Relaxed crystal structures

CsScMo2O8 (P-3m1), relaxed in r2SCAN:
{"group": "P-3m1", "cell": {"a": 5.837, "c": 8.083}, "sites": [["Cs", "1a", 0, 0, 0], ["Sc", "1b", 0, 0, 0.5], ["Mo", "2d", "1/3", "2/3", 0.2777], ["O", "2d", "1/3", "2/3", 0.0646], ["O", "6i", 0.1662, 0.8338, 0.3464]]}

TmCuMo2O8 (C2/c), relaxed in r2SCAN:
{"group": "C2/c", "cell": {"a": 9.668, "b": 11.17, "c": 5.033, "beta": 93.86}, "sites": [["Tm", "4e", 0, 0.1248, 0.25], ["Cu", "4e", 0, 0.6702, 0.25], ["Mo", "8f", 0.2328, 0.4056, 0.277], ["O", "8f", 0.1173, 0.3045, 0.1043], ["O", "8f", 0.1328, 0.1929, 0.5921], ["O", "8f", 0.1386, 0.4454, 0.5786], ["O", "8f", 0.1371, 0.0377, -0.0217]]}

TmCuMo2O8 (I-4), relaxed in r2SCAN:
{"group": "I-4", "cell": {"a": 5.07, "c": 10.892}, "sites": [["Tm", "2b", 0, 0, 0.5], ["Cu", "2d", 0, 0.5, 0.75], ["Mo", "2a", 0, 0, 0], ["Mo", "2c", 0, 0.5, 0.25], ["O", "8g", 0.2509, 0.1665, 0.0856], ["O", "8g", 0.752, 0.3375, 0.161]]}

K2ThMo3O12 (C2/c), relaxed in r2SCAN:
{"group": "C2/c", "cell": {"a": 17.741, "b": 12.122, "c": 5.371, "beta": 105.65}, "sites": [["K", "8f", 0.1676, 0.1221, 0.4225], ["Th", "4e", 0, 0.3714, 0.25], ["Mo", "4e", 0, 0.8571, 0.25], ["Mo", "8f", 0.1562, 0.3898, 0.8973], ["O", "8f", 0.0424, 0.2272, 0.5405], ["O", "8f", 0.0734, 0.0606, 0.9346], ["O", "8f", 0.074, 0.4604, 0.6516], ["O", "8f", 0.1084, 0.3121, 0.0971], ["O", "8f", 0.2062, 0.3009, 0.7509], ["O", "8f", 0.2229, 0.4729, 0.1115]]}
